Relaxed structures: Ca3SiSe

In Ca3SiSe, every Se atom was replaced by S or Te. Each began in the structure of Ca3SiSe, and the atoms and the lattice relaxed within its symmetry.

Ca3SiSe (P3m1), unstable to distortion according to a learned potential, relaxed in rev-vdW-DF2 (VASP):
{"group": "P3m1", "cell": {"a": 4.681, "c": 7.379}, "sites": [["Ca", "1b", "1/3", "2/3", 0.492], ["Ca", "1c", "2/3", "1/3", 0.191], ["Ca", "1c", "2/3", "1/3", 0.728], ["Se", "1b", "1/3", "2/3", 0.9192], ["Si", "1a", 0, 0, 0.422]]}

Ca3SiSe (P3m1), unstable to distortion according to a learned potential, relaxed in r2SCAN+SOC (our DFT code):
{"group": "P3m1", "cell": {"a": 4.695, "c": 7.513}, "sites": [["Ca", "1b", "1/3", "2/3", 0.4953], ["Ca", "1c", "2/3", "1/3", 0.1941], ["Ca", "1c", "2/3", "1/3", 0.7307], ["Se", "1b", "1/3", "2/3", 0.9124], ["Si", "1a", 0, 0, 0.4198]]}

Ca3SiSe (P3m1), unstable to distortion according to a learned potential, relaxed in WC (SIESTA):
{"group": "P3m1", "cell": {"a": 4.675, "c": 7.338}, "sites": [["Ca", "1b", "1/3", "2/3", 0.4905], ["Ca", "1c", "2/3", "1/3", 0.1908], ["Ca", "1c", "2/3", "1/3", 0.7267], ["Se", "1b", "1/3", "2/3", 0.92], ["Si", "1a", 0, 0, 0.4242]]}

Ca3SiS (P3m1), unstable to distortion according to a learned potential, relaxed in PBEsol (our DFT code):
{"group": "P3m1", "cell": {"a": 4.587, "c": 7.488}, "sites": [["Ca", "1b", "1/3", "2/3", 0.5064], ["Ca", "1c", "2/3", "1/3", 0.1982], ["Ca", "1c", "2/3", "1/3", 0.7434], ["S", "1b", "1/3", "2/3", 0.8939], ["Si", "1a", 0, 0, 0.4104]]}

Ca3SiS (P3m1), unstable to distortion according to a learned potential, relaxed in rev-vdW-DF2 (VASP):
{"group": "P3m1", "cell": {"a": 4.605, "c": 7.473}, "sites": [["Ca", "1b", "1/3", "2/3", 0.5056], ["Ca", "1c", "2/3", "1/3", 0.1954], ["Ca", "1c", "2/3", "1/3", 0.7422], ["S", "1b", "1/3", "2/3", 0.8984], ["Si", "1a", 0, 0, 0.4107]]}

Ca3SiS (P3m1), unstable to distortion according to a learned potential, relaxed in r2SCAN+SOC (our DFT code):
{"group": "P3m1", "cell": {"a": 4.632, "c": 7.662}, "sites": [["Ca", "1b", "1/3", "2/3", 0.507], ["Ca", "1c", "2/3", "1/3", 0.203], ["Ca", "1c", "2/3", "1/3", 0.7462], ["S", "1b", "1/3", "2/3", 0.8879], ["Si", "1a", 0, 0, 0.4082]]}

Ca3SiS (P3m1), unstable to distortion according to a learned potential, relaxed in WC (SIESTA):
{"group": "P3m1", "cell": {"a": 4.597, "c": 7.452}, "sites": [["Ca", "1b", "1/3", "2/3", 0.5052], ["Ca", "1c", "2/3", "1/3", 0.1954], ["Ca", "1c", "2/3", "1/3", 0.7412], ["S", "1b", "1/3", "2/3", 0.8983], ["Si", "1a", 0, 0, 0.4121]]}

Ca3SiTe (P-6m2), unstable to distortion according to a learned potential, relaxed in PBEsol (our DFT code):
{"group": "P-6m2", "cell": {"a": 4.792, "c": 7.331}, "sites": [["Ca", "1c", "1/3", "2/3", 0], ["Ca", "2i", "2/3", "1/3", 0.2591], ["Si", "1a", 0, 0, 0], ["Te", "1d", "1/3", "2/3", 0.5]]}

Ca3SiTe (P-6m2), unstable to distortion according to a learned potential, relaxed in rev-vdW-DF2 (VASP):
{"group": "P-6m2", "cell": {"a": 4.814, "c": 7.374}, "sites": [["Ca", "1c", "1/3", "2/3", 0], ["Ca", "2i", "2/3", "1/3", 0.2589], ["Si", "1a", 0, 0, 0], ["Te", "1d", "1/3", "2/3", 0.5]]}

Ca3SiTe (P-6m2), unstable to distortion according to a learned potential, relaxed in r2SCAN+SOC (our DFT code):
{"group": "P-6m2", "cell": {"a": 4.829, "c": 7.496}, "sites": [["Ca", "1c", "1/3", "2/3", 0], ["Ca", "2i", "2/3", "1/3", 0.2597], ["Si", "1a", 0, 0, 0], ["Te", "1d", "1/3", "2/3", 0.5]]}

Ca3SiTe (P-6m2), unstable to distortion according to a learned potential, relaxed in WC (SIESTA):
{"group": "P-6m2", "cell": {"a": 4.805, "c": 7.338}, "sites": [["Ca", "1c", "1/3", "2/3", 0], ["Ca", "2i", "2/3", "1/3", 0.2586], ["Si", "1a", 0, 0, 0], ["Te", "1d", "1/3", "2/3", 0.5]]}

Ca3SiTe (P3m1), held on the lattice of Ca3SiSe, relaxed in r2SCAN (our DFT code):
{"group": "P3m1", "cell": {"a": 4.695, "c": 7.513}, "sites": [["Ca", "1b", "1/3", "2/3", 0.4731], ["Ca", "1c", "2/3", "1/3", 0.1928], ["Ca", "1c", "2/3", "1/3", 0.7127], ["Si", "1a", 0, 0, 0.435], ["Te", "1b", "1/3", "2/3", 0.9387]]}

Ca3SiTe (P3m1), held on the lattice of Ca3SiSe, relaxed in PBEsol (our DFT code):
{"group": "P3m1", "cell": {"a": 4.661, "c": 7.345}, "sites": [["Ca", "1b", "1/3", "2/3", 0.4679], ["Ca", "1c", "2/3", "1/3", 0.1925], ["Ca", "1c", "2/3", "1/3", 0.7114], ["Si", "1a", 0, 0, 0.4381], ["Te", "1b", "1/3", "2/3", 0.9424]]}

Ca3SiTe (P3m1), held on the lattice of Ca3SiSe, relaxed in rev-vdW-DF2 (VASP):
{"group": "P3m1", "cell": {"a": 4.681, "c": 7.379}, "sites": [["Ca", "1b", "1/3", "2/3", 0.4684], ["Ca", "1c", "2/3", "1/3", 0.1928], ["Ca", "1c", "2/3", "1/3", 0.7112], ["Si", "1a", 0, 0, 0.4375], ["Te", "1b", "1/3", "2/3", 0.9424]]}

Ca3SiTe (P3m1), held on the lattice of Ca3SiSe, relaxed in r2SCAN+SOC (our DFT code):
{"group": "P3m1", "cell": {"a": 4.695, "c": 7.513}, "sites": [["Ca", "1b", "1/3", "2/3", 0.473], ["Ca", "1c", "2/3", "1/3", 0.1928], ["Ca", "1c", "2/3", "1/3", 0.7126], ["Si", "1a", 0, 0, 0.435], ["Te", "1b", "1/3", "2/3", 0.9388]]}

Ca3SiTe (P3m1), held on the lattice of Ca3SiSe, relaxed in WC (SIESTA):
{"group": "P3m1", "cell": {"a": 4.675, "c": 7.338}, "sites": [["Ca", "1b", "1/3", "2/3", 0.464], ["Ca", "1c", "2/3", "1/3", 0.1928], ["Ca", "1c", "2/3", "1/3", 0.7105], ["Si", "1a", 0, 0, 0.4408], ["Te", "1b", "1/3", "2/3", 0.9442]]}
